Relaxed surfaces of Tl6Se2S (C2/m)

Miller indices refer to the conventional cell with roughly a = 13.1 Å, b = 4.3 Å, c = 9.3 Å, beta = 99.6°. A slab's termination, or an adsorbate's site, needn't be the most stable one. Unless it was free, the lattice is the bulk crystal's, which may come from another functional.

A (20-1) slab (3 S, 6 Se and 18 Tl atoms), relaxed in r2SCAN+rVV10:
27
Lattice="4.3851 0 0 2.1925 10.621 0 0 0 29.7423" pbc="T T F"
Tl 4.385 5.199 7.099
Tl 2.193 0.763 7.261
Tl 2.193 8.119 7.731
Se 2.193 3.552 8.339
S 4.385 0.008 9.13
Se 4.385 7.088 9.58
Tl 4.385 2.627 10.254
Tl 2.193 5.449 10.81
Tl 4.385 9.804 10.912
Tl 2.193 2.018 13.026
Tl 2.193 8.215 13.046
Tl 4.385 4.856 13.64
Se 4.385 0.369 14.215
S 4.385 7.434 14.871
Se 2.193 3.879 15.528
Tl 4.385 10.012 16.103
Tl 4.385 2.23 16.717
Tl 2.193 6.654 16.696
Tl 4.385 5.065 18.83
Tl 2.193 9.42 18.932
Tl 2.193 1.621 19.489
Se 4.385 7.781 20.162
S 2.193 4.24 20.612
Se 4.385 0.696 21.403
Tl 2.193 6.75 22.012
Tl 4.385 3.485 22.481
Tl 4.385 9.67 22.644

A (10-1) slab (3 S, 6 Se and 18 Tl atoms), relaxed in r2SCAN+rVV10 with the first 9 atoms held:
27
Lattice="4.3851 0 0 0 14.9877 0 0 0 26.8902" pbc="T T F"
Tl 0 1.915 11.428
Tl 0 11.211 12.055
Se 0 6.234 12.691
Tl 2.193 4.248 13.106
S 2.193 9.785 13.445
Tl 2.193 0.334 13.784
Se 0 13.335 14.199
Tl 0 8.358 14.836
Tl 0 2.666 15.462
Tl 0 13.184 7.067
Tl 2.193 1.425 7.964
Se 2.193 11.54 8.398
Tl 0 9.679 9.016
S 0 14.983 9.367
Tl 0 5.561 9.592
Se 2.193 3.572 10.07
Tl 2.193 13.488 10.651
Tl 2.193 7.85 11.328
Tl 2.193 11.72 15.562
Tl 2.193 6.082 16.239
Se 2.193 1.009 16.82
Tl 0 14.008 17.298
S 0 4.586 17.523
Tl 0 9.89 17.874
Se 2.193 8.029 18.492
Tl 2.193 3.156 18.926
Tl 0 6.385 19.824

A (001) slab (2 S, 4 Se and 12 Tl atoms), relaxed in r2SCAN+rVV10 with the first 6 atoms held:
18
Lattice="4.3851 0 0 -2.1925 6.6437 0 0 0 31.1361" pbc="T T F"
Se 2.193 2.312 13.706
Tl 0 0.185 13.755
Tl 0 4.126 14.616
Tl 2.193 0.969 16.52
Se 0 2.783 17.43
Tl 2.193 4.909 17.381
Tl 2.193 2.825 7.368
Tl 0 0.074 8.035
Se 0 4.652 8.072
Tl 2.193 2.042 10.757
S 0 0.111 10.932
Tl 0 4.739 11.023
Tl 2.193 0.355 20.113
S 2.193 4.983 20.204
Tl 0 3.052 20.379
Se 2.193 0.442 23.064
Tl 2.193 5.021 23.101
Tl 0 2.269 23.768
